Relaxed structures: amorphous Sb45Ge12Si7Se36

A learned potential made each cell by melting and quenching, and DFT then relaxed it at 0 K.

A cell of the glass, with its volume free (Ge12Sb44Se35Si7), relaxed in r2SCAN+rVV10:
98
Lattice="14.3045 0 0 0 14.3045 0 0 0 14.3045" pbc="T T T"
Se 3.239 13.376 0.103
Sb 11.382 7.119 0.231
Sb 0.979 10.871 0.261
Sb 11.984 3.145 0.351
Sb 9.62 4.86 0.479
Si 3.337 7.616 0.475
Se 8.636 10.219 0.5
Se 1.162 8.268 0.688
Sb 5.644 0.65 0.777
Sb 1.694 2.633 0.872
Se 12.723 10.531 0.928
Se 3.283 5.473 1.274
Se 4.815 9.146 1.34
Sb 10.644 14.203 1.272
Se 0.208 0.502 1.469
Sb 6.469 12.417 1.877
Si 2.039 13.585 2.067
Se 7.521 2.094 2.195
Ge 10.336 9.139 2.218
Si 3.901 1.869 2.3
Se 1.648 11.488 2.774
Sb 12.226 12.423 2.922
Se 8.534 7.739 3.079
Sb 8.606 13.717 3.249
Sb 11.655 2.295 3.298
Sb 13.683 5.465 3.317
Se 6.237 5.323 3.396
Ge 2.077 5.836 3.387
Ge 5.705 2.985 3.543
Se 3.044 0.384 3.823
Se 9.981 11.346 3.867
Sb 9.551 4.149 4.21
Se 3.36 7.72 4.3
Sb 14.226 2.898 4.441
Sb 5.108 11.932 4.373
Sb 6.201 9.263 4.778
Si 4.667 5.93 4.941
Se 3.057 4.297 5.05
Se 11.743 0.048 5.14
Sb 11.722 8.498 5.228
Sb 9.333 6.849 5.421
Se 13.992 10.619 5.67
Sb 6.166 1.703 5.908
Sb 13.8 6.7 5.989
Ge 8.714 2.597 6.303
Sb 7.094 12.851 6.251
Sb 8.362 10.201 6.505
Sb 2.35 11.019 6.571
Sb 13.887 14.246 6.737
Se 5.845 6.185 6.904
Ge 13.299 3.299 6.961
Sb 9.976 0.301 7.152
Se 12.049 5.292 7.23
Ge 5.24 8.615 7.247
Ge 13.389 11.787 7.652
Sb 2.647 8.447 7.806
Ge 11.476 8.959 7.897
Se 1.162 3.487 8.095
Sb 5.077 11.813 8.073
Sb 4.862 2.384 8.386
Se 8.739 3.869 8.393
Se 11.209 11.269 8.448
Sb 12.243 1.475 8.59
Se 9.768 7.757 8.942
Se 13.578 8.358 8.95
Sb 4.039 5.125 9.008
Sb 6.9 9.723 9.013
Ge 1.174 11.618 8.953
Sb 1.964 14.117 9.251
Se 7.87 0.325 9.359
Si 7.209 2.571 9.501
Se 6.226 5.965 10.28
Sb 2.112 9.629 10.445
Sb 4.509 13.35 10.417
Ge 0.747 3.334 10.458
Se 11.12 13.716 10.915
Sb 13.154 5.098 11.169
Se 2.914 3.924 11.268
Si 8.955 14.004 11.325
Sb 0.457 0.805 11.49
Sb 13.203 8.607 11.518
Se 3.871 11.126 11.644
Sb 11.486 2.843 11.725
Se 13.65 11.204 11.682
Se 8.008 11.946 11.697
Ge 7.567 3.123 11.841
Sb 10.343 8.239 11.751
Sb 9.525 4.9 11.874
Si 5.722 5.937 12.509
Se 3.83 7.265 12.55
Ge 9.89 10.768 12.753
Sb 2.972 1.378 12.859
Se 8.482 1.189 12.995
Se 5.732 3.79 13.316
Sb 11.892 12.514 13.288
Sb 6.341 9.389 13.526
Se 7.318 6.975 13.741
Sb 13.694 5.419 14.065

A cell of the glass, with its volume free (Ge12Sb46Se37Si7), relaxed in r2SCAN+rVV10:
102
Lattice="14.5521 0 0 0 14.5521 0 0 0 14.5521" pbc="T T T"
Se 1.646 2.205 0.035
Si 11.73 3.936 0.028
Sb 7.522 5.443 0.209
Se 11.343 6.205 0.219
Sb 10.284 12.648 0.19
Ge 6.127 7.737 0.358
Se 0.524 12.887 0.43
Sb 2.627 10.291 0.6
Sb 13.847 0.978 0.822
Se 0.726 5.52 0.811
Sb 6.034 11.644 0.938
Ge 6.594 1.662 0.988
Sb 11.652 10.162 0.963
Se 0.393 9.11 1.45
Sb 9.22 1.491 1.558
Sb 3.289 0.012 1.736
Sb 3.767 7.739 1.671
Ge 13.343 12.011 1.847
Se 12.491 3.125 1.971
Se 11.749 13.858 2.031
Sb 8.308 12.757 2.356
Sb 7.23 8.996 2.527
Ge 7.097 4.799 2.795
Sb 3.676 11.909 2.81
Sb 4.487 4.107 2.871
Sb 0.554 0.617 3.447
Sb 5.303 1.349 3.37
Sb 9.601 10.387 3.4
Sb 11.047 5.2 3.625
Se 1.082 3.144 3.931
Sb 8.927 3.179 3.914
Se 14.506 11.908 4.001
Ge 7.426 6.84 4.101
Sb 4.542 9.173 4.091
Se 1.616 6.318 4.641
Se 12.477 8.812 4.685
Se 12.967 1.039 4.998
Sb 1.763 8.897 5.013
Ge 3.818 5.354 5.175
Se 9.561 6.88 5.16
Sb 6.133 12.084 5.3
Se 11.299 12.524 5.252
Si 12.935 10.944 5.409
Si 14.042 2.926 5.546
Se 12.614 4.752 5.769
Sb 8.034 14.235 5.817
Sb 5.557 7.239 5.978
Sb 8.094 10.089 6
Se 2.351 14.492 6.422
Sb 6.134 3.355 6.47
Se 3.611 3.76 6.95
Sb 12.808 8.127 7.203
Sb 9.645 12.216 7.275
Sb 9.699 4.284 7.352
Se 2.615 8.556 7.44
Sb 2.515 12.076 7.482
Sb 0.829 6.651 7.604
Se 13.613 10.587 7.555
Sb 6.12 0.752 7.742
Se 0.287 2.937 7.741
Si 0.995 0.77 8.074
Sb 10.175 1.423 8.106
Sb 5.342 12.168 8.064
Se 13.76 13.915 8.276
Sb 7.183 5.154 8.42
Sb 6.166 9.443 8.642
Se 10.962 5.489 9.338
Ge 7.994 1.246 9.583
Sb 9.881 8.55 9.554
Se 2.232 0.749 10.009
Se 8.187 10.658 10.018
Se 11.727 2.053 10.071
Se 3.887 6.695 10.05
Se 0.128 7.422 10.132
Ge 2.284 12.864 10.083
Si 12.695 0 10.238
Ge 7.62 3.512 10.445
Se 11.391 12.752 10.601
Sb 4.091 9.293 10.744
Se 0.732 11.276 11.007
Si 1.945 6.516 11.2
Sb 8.115 7.235 11.428
Se 4.231 12.367 11.4
Se 7.725 14.248 11.372
Ge 5.269 0.167 11.547
Sb 9.727 4.794 11.563
Se 5.572 3.386 11.656
Se 1.889 4.295 11.731
Sb 11.554 9.428 11.889
Se 14.03 0.206 12.051
Sb 12.705 6.848 12.533
Sb 13.361 12.302 12.468
Ge 6.027 8.752 12.559
Sb 7.578 10.924 12.734
Se 13.15 3.53 12.833
Se 2.275 7.91 12.972
Sb 9.365 8.803 13.579
Si 0.688 4.016 13.672
Se 9.859 2.771 13.88
Sb 5.302 3.741 14.226
Ge 0.226 7.531 14.176
Sb 5.391 14.22 14.277

A cell of the glass, with its volume free (Ge12Sb44Se35Si7), relaxed in r2SCAN+rVV10:
98
Lattice="14.3438 0 0 0 14.3438 0 0 0 14.3438" pbc="T T T"
Se 6.702 3.729 0.102
Se 9.5 9.732 0.132
Ge 0.027 1.317 0.289
Se 7.909 0.127 0.613
Sb 1.563 7.645 0.704
Sb 1.164 12.107 1.181
Ge 0.437 5.29 1.329
Ge 8.662 4.664 1.429
Se 10.32 2.774 1.641
Ge 11.956 7.652 1.639
Sb 4.361 14.314 1.736
Sb 4.241 3.419 1.835
Sb 4.157 11.289 2.029
Se 11.37 12.61 1.96
Sb 5.169 6.282 2.295
Si 8.734 1.375 2.369
Se 13.272 9.555 2.376
Se 12.761 5.588 2.537
Sb 9.41 7.754 2.473
Sb 6.882 10.419 2.549
Sb 13.684 1.615 2.844
Sb 1.547 3.527 3.104
Sb 2.676 7.106 3.324
Si 11.684 10.836 3.416
Sb 6.825 13.1 3.502
Se 7.233 2.497 3.74
Sb 0.499 13.478 3.682
Se 9.353 13.999 3.842
Se 9.956 5.751 4.145
Se 9.853 9.676 4.173
Sb 2.991 0.46 4.257
Sb 3.191 9.674 4.522
Ge 5.849 9.182 4.74
Sb 6.549 6.567 4.822
Se 12.986 7.823 5.419
Se 12.27 11.787 5.368
Sb 8.903 1.815 5.728
Si 11.226 6.45 5.878
Sb 1.517 3.728 6.041
Ge 6.407 12.659 6.048
Sb 3.688 12.681 6.098
Sb 4.331 3.224 6.396
Se 13.263 0.44 6.637
Se 11.775 4.384 6.8
Sb 7.189 10.181 6.788
Sb 4.709 6.044 6.982
Se 7.329 0.276 7.148
Sb 2.618 8.137 7.172
Sb 12.574 9.778 7.182
Se 0.784 10.506 7.198
Se 8.044 3.857 7.457
Sb 0.569 6.128 7.463
Se 9.854 7.249 7.51
Ge 0.986 1.351 7.614
Si 9.94 4.985 8.054
Sb 4.727 10.338 8.438
Ge 3.759 13.937 8.491
Se 9.633 11.306 8.627
Si 12.71 0.417 8.835
Sb 6.779 6.608 8.911
Sb 3.779 2.213 9.057
Se 10.479 0.712 9.208
Ge 1.96 10.711 9.417
Se 13.119 7.868 9.457
Sb 5.913 12.722 9.62
Se 14.059 2.037 9.66
Sb 1.918 5.004 9.81
Se 12.905 12.637 9.785
Sb 6.575 2.196 9.912
Si 10.635 12.868 9.916
Se 1.984 13.188 9.976
Se 10.674 4.762 10.197
Sb 5.598 8.603 10.537
Sb 2.8 7.574 10.796
Sb 8.053 10.766 10.774
Sb 6.2 4.841 11.088
Sb 0.288 9.135 11.123
Sb 13.979 5.881 11.217
Se 9.385 8.355 11.172
Ge 8.817 4.522 11.716
Se 9.73 12.516 11.991
Sb 4.378 12.562 12.094
Se 5.713 1.083 12.216
Se 9.301 2.228 12.254
Sb 11.358 9.67 12.629
Se 3.008 10.346 12.567
Se 6.448 11.384 13.344
Se 12.663 0.161 13.376
Sb 3.176 3.743 13.426
Ge 8.157 7.886 13.354
Si 7.453 1.804 13.487
Sb 0.327 3.772 13.496
Sb 3.679 6.609 13.452
Se 9.717 5.724 13.632
Se 12.648 7.653 13.711
Sb 2.224 14.265 14.058
Ge 4.784 9.717 14.228
Sb 12.913 12.079 14.269

A cell of the glass, with its volume free (Ge12Sb46Se37Si7), relaxed in r2SCAN+rVV10:
102
Lattice="14.5505 0 0 0 14.5505 0 0 0 14.5505" pbc="T T T"
Sb 10.868 6.921 0.044
Sb 13.321 11.145 0.026
Se 10.646 14.153 0.107
Si 6.715 13.964 0.221
Sb 2.219 9.835 0.27
Se 10.814 10.394 0.269
Sb 10.737 4.017 0.394
Sb 1.651 6.494 0.435
Se 7.576 11.821 0.431
Ge 4.28 1.506 0.775
Se 14.261 4.659 0.941
Si 9.748 12.277 0.94
Se 1.957 1.877 1.037
Sb 5.972 5.207 1.192
Se 4.655 13.699 1.187
Sb 13.092 13.774 1.335
Sb 8.007 1.315 1.623
Se 9.002 7.911 1.915
Se 14.12 9.521 1.948
Se 4.189 6.6 2.645
Sb 5.692 2.74 2.653
Ge 7.995 5.95 2.795
Se 3.042 10.186 2.77
Sb 10.229 4.536 3.165
Se 9.658 12.574 3.248
Se 0.695 13.046 3.244
Si 0.928 10.789 3.321
Se 13.359 2.662 3.676
Se 2.459 3.39 3.905
Se 11.632 9.384 4.033
Sb 12.44 12.975 3.972
Se 0.823 6.807 4.121
Sb 6.503 14.138 4.065
Sb 9.11 10.252 4.438
Ge 2.895 5.681 4.472
Sb 3.765 0.347 4.61
Sb 5.792 11.41 4.57
Sb 9.407 2.326 4.751
Sb 11.914 6.839 4.759
Si 0.584 2.842 5.12
Ge 7.353 6.413 5.127
Sb 12.084 1.097 5.333
Se 0.532 10.296 5.576
Sb 6.105 4.109 5.925
Sb 5.425 8.119 6.034
Sb 3.447 12.412 6.03
Se 0.87 0.832 6.147
Ge 1.044 7.862 6.329
Ge 12.608 10.064 6.35
Sb 9.642 6.753 6.557
Se 9.619 11.558 6.576
Ge 6.95 14.501 6.717
Se 0.26 4.292 6.862
Sb 3.953 5.801 6.972
Sb 4.602 1.458 7.139
Sb 10.209 3.982 7.12
Se 13.137 7.605 7.101
Sb 6.994 11.774 7.21
Se 12.373 13.092 7.872
Ge 7.683 4.103 8.06
Sb 7.265 8.542 8.199
Sb 9.022 0.634 8.309
Sb 1.161 2.383 8.419
Sb 4.665 13.425 8.418
Se 3.236 10.224 8.525
Ge 0.875 11.053 8.992
Ge 7.309 6.156 9.339
Se 1.29 13.549 9.326
Se 13.395 1.779 9.472
Si 13.623 14.058 9.544
Sb 10.661 9.399 9.676
Ge 11.132 12.118 9.723
Sb 7.042 2.109 9.752
Se 8.881 13.077 9.823
Se 1.48 4.822 10.132
Sb 2.516 8.457 10.391
Sb 9.659 6.402 10.496
Sb 6.246 9.965 10.473
Sb 10.685 3.729 10.608
Se 5.352 5.724 10.588
Sb 13.87 6.967 10.611
Se 12.545 13.218 11.385
Se 12.502 9.106 11.469
Se 1.355 10.544 11.476
Se 2.599 1.801 11.767
Sb 8.94 1.647 11.918
Sb 8.777 9.937 11.904
Sb 4.925 7.964 12.038
Sb 3.338 12.319 12.05
Si 1.717 3.995 12.19
Sb 6.321 14.26 12.245
Sb 12.374 5.234 12.338
Sb 5.098 2.207 12.837
Se 0.552 7.682 12.883
Sb 8.525 7.214 12.962
Se 13.626 1.582 13.259
Si 14.238 3.787 13.393
Se 3.286 5.025 13.496
Ge 1.304 0.776 13.609
Se 4.495 10.625 13.646
Se 1.555 12.965 13.884
Sb 8.071 3.331 14.066

A cell of the glass, with its volume free (Ge12Sb44Se35Si7), relaxed in r2SCAN+rVV10:
98
Lattice="14.4124 0 0 0 14.4124 0 0 0 14.4124" pbc="T T T"
Se 14.13 3.781 0.409
Se 13.497 7.889 0.366
Se 6.103 11.499 0.397
Sb 1.647 1.531 0.581
Se 10.065 8.517 0.773
Se 3.027 13.608 1.229
Si 9.199 6.527 1.321
Ge 9.666 11.919 1.252
Se 2.03 6.31 1.425
Se 12.018 11.507 1.532
Sb 13.805 0.007 1.753
Se 4.719 4.434 2.021
Se 1.534 10.091 1.96
Si 0.602 8.001 2.06
Se 10.883 5.156 2.167
Sb 6.548 13.576 2.26
Sb 8.341 9.905 2.373
Se 9.176 13.938 2.399
Se 7.995 2.811 2.673
Se 4.977 8.196 2.719
Si 3.737 6.298 2.946
Sb 12.05 1.927 2.992
Se 7.88 6.501 3.225
Sb 2.103 2.49 3.407
Si 9.131 4.606 3.507
Si 5.93 3.208 3.59
Ge 3.223 9.574 3.592
Sb 14.033 3.998 3.656
Se 5.042 1.19 3.843
Se 14.045 7.568 4.029
Se 6.766 11.745 4.233
Sb 4.173 11.977 4.215
Se 1.006 0.254 4.334
Sb 10.099 9.944 4.698
Sb 13.052 10.232 4.924
Se 2.989 5.893 5.063
Se 11.875 0.602 5.231
Se 6.006 4.432 5.548
Se 9.808 4.164 5.651
Sb 2.145 8.273 5.709
Si 13.953 1.185 5.899
Se 14.151 3.413 6.231
Sb 8.244 8.506 6.381
Sb 9.77 12.282 6.362
Se 7.647 1.057 6.47
Si 7.79 3.348 6.454
Sb 3.343 1.497 6.67
Ge 4.127 11.232 6.739
Se 1.671 11.551 6.731
Se 4.534 8.888 6.875
Se 12.778 9.087 7.221
Sb 12.417 11.697 7.473
Ge 2.066 13.73 7.703
Ge 5.64 0.831 7.896
Se 14.257 0.249 7.999
Sb 8.226 10.733 8.25
Sb 10.061 7.395 8.398
Sb 5.611 12.608 8.627
Ge 7.884 3.746 8.783
Se 4.059 4.442 8.927
Sb 10.034 0.368 8.999
Sb 2.055 2.708 8.993
Sb 12.088 4.834 9.333
Sb 1.192 6.864 9.328
Ge 10.082 3.035 9.587
Sb 7.778 6.235 9.744
Sb 2.529 9.37 10.043
Sb 2.943 12.812 10.029
Sb 6.141 2.268 10.133
Sb 10.22 9.703 10.145
Sb 5.978 8.504 10.155
Sb 0.242 11.174 10.375
Se 12.011 13.957 10.543
Sb 7.753 14.319 10.677
Ge 3.148 5.649 10.809
Sb 13.534 8.257 10.851
Sb 3.046 1.017 11.202
Sb 13.561 3.114 11.191
Se 9.392 3.28 11.841
Sb 11.619 6.063 11.9
Sb 8.095 9.172 12.034
Ge 8.965 6.622 12.144
Sb 4.886 6.929 12.33
Sb 0.476 0.358 12.375
Se 2.755 4.053 12.607
Ge 11.321 13.221 12.699
Ge 0.5 4.828 12.811
Ge 0.567 7.406 12.92
Sb 2.857 8.912 12.891
Sb 0.888 11.964 13.103
Sb 8.835 12.304 13.15
Sb 8.403 0.722 13.409
Sb 11.67 3.386 13.388
Sb 12.608 11.002 13.415
Sb 4.526 13.196 13.609
Se 7.99 5.518 14.072
Se 11.942 0.611 14.21
Se 5.914 0.98 14.153

A cell of the glass, with its volume free (Ge12Sb46Se37Si7), relaxed in r2SCAN+rVV10:
102
Lattice="14.5616 0 0 0 14.5616 0 0 0 14.5616" pbc="T T T"
Ge 13.506 4.101 0.582
Se 10.723 10.608 0.865
Se 6.248 1.722 1.012
Sb 13.639 9.299 1.083
Sb 11.481 5.71 1.18
Sb 10.176 1.737 1.393
Sb 13.066 1.659 1.524
Sb 1.134 5.113 1.744
Sb 1.877 8.996 1.762
Sb 0.781 13.322 1.825
Sb 8.482 12.609 1.967
Sb 5.714 13.843 2.075
Sb 3.057 11.651 2.358
Sb 7.242 5.679 2.524
Sb 4.484 6.794 2.512
Sb 7.216 10.08 2.572
Sb 9.141 7.913 2.684
Se 2.85 1.721 2.981
Sb 14.445 7.379 3.167
Sb 13.592 11.549 3.293
Sb 10.245 3.549 3.693
Sb 13.14 3.332 3.896
Sb 1.449 0.042 4.276
Se 3.585 5.082 4.402
Se 11.229 9.834 4.642
Sb 11.968 13.743 4.62
Ge 4.445 2.503 4.712
Sb 8.443 13.743 4.692
Se 5.88 14.33 4.693
Ge 4.127 8.18 4.824
Ge 13.735 1.103 5.229
Sb 3.072 12.273 5.19
Sb 7.488 5.463 5.347
Se 5.154 10.254 5.387
Sb 11.599 6.27 5.608
Sb 9.264 7.929 5.567
Sb 0.549 10.95 5.723
Sb 1.625 8.282 5.81
Sb 9.936 1.858 6
Ge 5.026 6.227 6.022
Se 8.294 11.737 6.433
Se 0.815 4.599 6.45
Ge 10.567 10.98 6.574
Sb 7.324 2.879 6.714
Se 3.202 1.584 6.783
Se 11.994 12.856 7.08
Si 1.35 2.639 7.534
Sb 12.814 8.202 7.474
Se 14.078 1.233 7.602
Sb 11.315 4.091 7.57
Si 4.826 10.138 7.728
Se 4.881 12.397 8.059
Se 4.434 5.438 8.214
Se 2.823 9.142 8.16
Ge 9.621 14.222 8.21
Se 6.626 8.954 8.435
Se 10.702 9.425 8.379
Sb 8.663 4.885 8.468
Sb 1.529 5.768 8.662
Se 6.949 0.529 8.965
Sb 1.204 12.5 9.003
Sb 12.878 6.01 9.342
Ge 6.145 6.799 9.626
Se 1.638 3.364 9.701
Se 10.939 1.047 9.866
Se 9.559 12.393 9.914
Ge 6.487 12.702 9.977
Sb 2.316 0.135 10.412
Sb 13.346 13.014 10.481
Se 8.18 3.754 10.834
Si 7.25 1.635 10.916
Se 0.295 9.183 11.042
Sb 10.631 6.39 11.071
Ge 1.922 11.035 11.077
Se 4.366 7.429 11.274
Si 10.031 14.115 11.302
Ge 4.445 13.322 11.417
Se 4.232 10.86 11.48
Se 5.146 2.077 11.718
Se 10.761 9.986 11.69
Sb 11.011 3.646 11.944
Sb 14.301 6.454 12.229
Sb 13.304 10.844 12.43
Se 8.298 0.461 12.539
Sb 0.376 14.328 12.522
Sb 3.295 4.604 12.641
Se 13.722 3.836 12.75
Si 5.654 7.241 13.151
Se 7.909 7.678 13.234
Se 7.743 11.549 13.176
Se 11.134 13.361 13.209
Se 1.322 11.988 13.259
Si 10.052 11.268 13.42
Sb 11.942 7.596 13.551
Si 4.731 1.357 13.89
Se 4.309 13.682 13.851
Se 5.489 5.135 13.979
Se 2.743 2.496 14.147
Sb 1.898 6.708 14.078
Sb 9.558 4.101 14.402
Se 4.862 8.933 14.482
Ge 7.196 9.625 14.514
